Relaxed surfaces of ErCoSi2 (Cmcm)

Miller indices refer to the conventional cell with roughly a = 4.0 Å, b = 16.2 Å, c = 3.9 Å. A slab's termination, or an adsorbate's site, needn't be the most stable one. Unless it was free, the lattice is the bulk crystal's, which may come from another functional.

A (110) slab (4 Co, 4 Er and 8 Si atoms), relaxed in RPBE:
16
Lattice="3.9764 0 0 0 8.4387 0 0 0 22.2388" pbc="T T F"
Er 0.994 6.659 7.955
Si 2.982 4.467 8.146
Co 0.994 3.421 8.43
Si 0.994 1.165 8.736
Si 2.982 8.343 9.395
Co 2.982 6.133 9.834
Si 0.994 4.908 10.208
Er 2.982 2.676 10.607
Er 0.994 7.675 11.632
Si 2.982 5.443 12.03
Co 0.994 4.218 12.405
Si 0.994 2.008 12.844
Si 2.982 0.747 13.503
Co 2.982 6.93 13.809
Si 0.994 5.884 14.093
Er 2.982 3.692 14.284

A (110) slab with H added as an adsorbate (8 Co, 8 Er, 1 H and 16 Si atoms), relaxed in RPBE with the first 16 atoms held:
33
Lattice="7.9527 0 0 0 8.4387 0 0 0 22.2388" pbc="T T F"
Er 0.994 6.659 6.705
Er 4.97 6.659 6.705
Si 2.982 4.467 6.896
Si 6.959 4.467 6.896
Co 0.994 3.421 7.18
Co 4.97 3.421 7.18
Si 0.994 1.165 7.486
Si 4.97 1.165 7.486
Si 2.982 8.343 8.145
Si 6.959 8.343 8.145
Co 2.982 6.133 8.584
Co 6.959 6.133 8.584
Si 0.994 4.908 8.958
Si 4.97 4.908 8.958
Er 2.982 2.676 9.357
Er 6.959 2.676 9.357
Er 0.994 7.687 10.344
Er 4.97 7.665 10.393
Si 2.976 5.424 10.799
Si 6.965 5.424 10.799
Co 0.994 4.219 11.123
Co 4.97 4.229 11.163
Si 0.994 2.005 11.549
Si 4.97 2.057 11.668
Si 2.986 0.743 12.183
Si 6.955 0.743 12.183
Co 3.015 6.929 12.567
Co 6.926 6.929 12.567
Si 0.994 5.944 12.75
Si 4.97 5.818 12.859
Er 2.781 3.671 13.207
Er 7.16 3.671 13.207
H 0.994 3.441 14.461

A (110) slab with H added as an adsorbate (8 Co, 8 Er, 1 H and 16 Si atoms), relaxed in RPBE with the first 16 atoms held:
33
Lattice="7.9527 0 0 0 8.4387 0 0 0 22.2388" pbc="T T F"
Er 0.994 6.659 6.705
Er 4.97 6.659 6.705
Si 2.982 4.467 6.896
Si 6.959 4.467 6.896
Co 0.994 3.421 7.18
Co 4.97 3.421 7.18
Si 0.994 1.165 7.486
Si 4.97 1.165 7.486
Si 2.982 8.343 8.145
Si 6.959 8.343 8.145
Co 2.982 6.133 8.584
Co 6.959 6.133 8.584
Si 0.994 4.908 8.958
Si 4.97 4.908 8.958
Er 2.982 2.676 9.357
Er 6.959 2.676 9.357
Er 0.991 7.679 10.36
Er 4.972 7.686 10.351
Si 2.987 5.435 10.765
Si 6.944 5.442 10.777
Co 1.007 4.227 11.174
Co 4.96 4.205 11.155
Si 1.009 1.996 11.574
Si 4.962 1.989 11.584
Si 6.965 0.761 12.237
Si 2.983 0.702 12.279
Co 2.978 6.874 12.606
Co 6.952 6.968 12.555
Si 0.926 5.895 12.785
Si 5.02 5.893 12.777
Er 2.986 3.684 13.018
Er 6.961 3.672 13.018
H 2.493 5.911 13.789

A (110) slab with H added as an adsorbate (8 Co, 8 Er, 1 H and 16 Si atoms), relaxed in RPBE with the first 16 atoms held:
33
Lattice="7.9527 0 0 0 8.4387 0 0 0 22.2388" pbc="T T F"
Er 0.994 6.659 6.705
Er 4.97 6.659 6.705
Si 2.982 4.467 6.896
Si 6.959 4.467 6.896
Co 0.994 3.421 7.18
Co 4.97 3.421 7.18
Si 0.994 1.165 7.486
Si 4.97 1.165 7.486
Si 2.982 8.343 8.145
Si 6.959 8.343 8.145
Co 2.982 6.133 8.584
Co 6.959 6.133 8.584
Si 0.994 4.908 8.958
Si 4.97 4.908 8.958
Er 2.982 2.676 9.357
Er 6.959 2.676 9.357
Er 0.994 7.66 10.394
Er 4.97 7.672 10.382
Si 2.99 5.418 10.776
Si 6.95 5.418 10.776
Co 0.994 4.233 11.137
Co 4.97 4.225 11.177
Si 0.994 2.021 11.601
Si 4.97 2.016 11.627
Si 2.988 0.726 12.223
Si 6.953 0.726 12.223
Co 2.947 6.899 12.558
Co 6.994 6.899 12.558
Si 4.97 5.898 12.833
Si 0.994 5.846 12.955
Er 2.91 3.698 13.1
Er 7.031 3.698 13.1
H 0.994 4.49 14.159

A (110) slab with H added as an adsorbate (8 Co, 8 Er, 1 H and 16 Si atoms), relaxed in RPBE with the first 16 atoms held:
33
Lattice="7.9527 0 0 0 8.4387 0 0 0 22.2388" pbc="T T F"
Er 0.994 6.659 6.705
Er 4.97 6.659 6.705
Si 2.982 4.467 6.896
Si 6.959 4.467 6.896
Co 0.994 3.421 7.18
Co 4.97 3.421 7.18
Si 0.994 1.165 7.486
Si 4.97 1.165 7.486
Si 2.982 8.343 8.145
Si 6.959 8.343 8.145
Co 2.982 6.133 8.584
Co 6.959 6.133 8.584
Si 0.994 4.908 8.958
Si 4.97 4.908 8.958
Er 2.982 2.676 9.357
Er 6.959 2.676 9.357
Er 0.998 7.668 10.364
Er 4.967 7.668 10.364
Si 2.982 5.435 10.787
Si 6.959 5.423 10.761
Co 0.995 4.192 11.16
Co 4.969 4.192 11.16
Si 0.994 1.983 11.626
Si 4.971 1.983 11.626
Si 6.959 0.695 12.211
Si 2.982 0.727 12.277
Co 6.959 6.894 12.549
Co 2.982 6.955 12.627
Si 1.005 5.889 12.819
Si 4.96 5.889 12.819
Er 2.982 3.708 13.039
Er 6.959 3.691 13.018
H 2.982 8.184 13.694

A (110) slab with CH3 added as an adsorbate (1 C, 8 Co, 8 Er, 3 H and 16 Si atoms), relaxed in RPBE with the first 16 atoms held:
36
Lattice="7.9527 0 0 0 8.4387 0 0 0 22.2388" pbc="T T F"
Er 0.994 6.659 6.705
Er 4.97 6.659 6.705
Si 2.982 4.467 6.896
Si 6.959 4.467 6.896
Co 0.994 3.421 7.18
Co 4.97 3.421 7.18
Si 0.994 1.165 7.486
Si 4.97 1.165 7.486
Si 2.982 8.343 8.145
Si 6.959 8.343 8.145
Co 2.982 6.133 8.584
Co 6.959 6.133 8.584
Si 0.994 4.908 8.958
Si 4.97 4.908 8.958
Er 2.982 2.676 9.357
Er 6.959 2.676 9.357
Er 0.994 7.692 10.335
Er 4.969 7.666 10.395
Si 2.976 5.425 10.799
Si 6.966 5.425 10.798
Co 0.995 4.224 11.126
Co 4.972 4.231 11.167
Si 0.993 2.002 11.529
Si 4.968 2.063 11.68
Si 2.982 0.745 12.189
Si 6.954 0.743 12.178
Co 3.024 6.931 12.568
Co 6.915 6.929 12.567
Si 0.994 5.965 12.732
Si 4.969 5.805 12.874
Er 2.751 3.671 13.221
Er 7.186 3.67 13.222
C 0.926 3.277 15.072
H 0.473 2.277 15.247
H 0.318 4.018 15.635
H 1.852 3.239 15.687

A (110) slab with CH3 added as an adsorbate (1 C, 8 Co, 8 Er, 3 H and 16 Si atoms), relaxed in RPBE with the first 16 atoms held:
36
Lattice="7.9527 0 0 0 8.4387 0 0 0 22.2388" pbc="T T F"
Er 0.994 6.659 6.705
Er 4.97 6.659 6.705
Si 2.982 4.467 6.896
Si 6.959 4.467 6.896
Co 0.994 3.421 7.18
Co 4.97 3.421 7.18
Si 0.994 1.165 7.486
Si 4.97 1.165 7.486
Si 2.982 8.343 8.145
Si 6.959 8.343 8.145
Co 2.982 6.133 8.584
Co 6.959 6.133 8.584
Si 0.994 4.908 8.958
Si 4.97 4.908 8.958
Er 2.982 2.676 9.357
Er 6.959 2.676 9.357
Er 0.988 7.657 10.409
Er 4.977 7.657 10.409
Si 2.982 5.406 10.744
Si 6.959 5.432 10.784
Co 0.99 4.209 11.154
Co 4.974 4.209 11.154
Si 1 1.984 11.582
Si 4.965 1.984 11.581
Si 6.959 0.733 12.232
Si 2.982 0.712 12.452
Co 2.982 6.855 12.514
Co 6.958 6.926 12.591
Si 0.979 5.857 12.848
Si 4.986 5.857 12.848
Er 2.982 3.68 13.016
Er 6.959 3.667 13.031
C 2.984 1.03 14.414
H 2.091 0.547 14.833
H 3.882 0.553 14.831
H 2.981 2.068 14.838
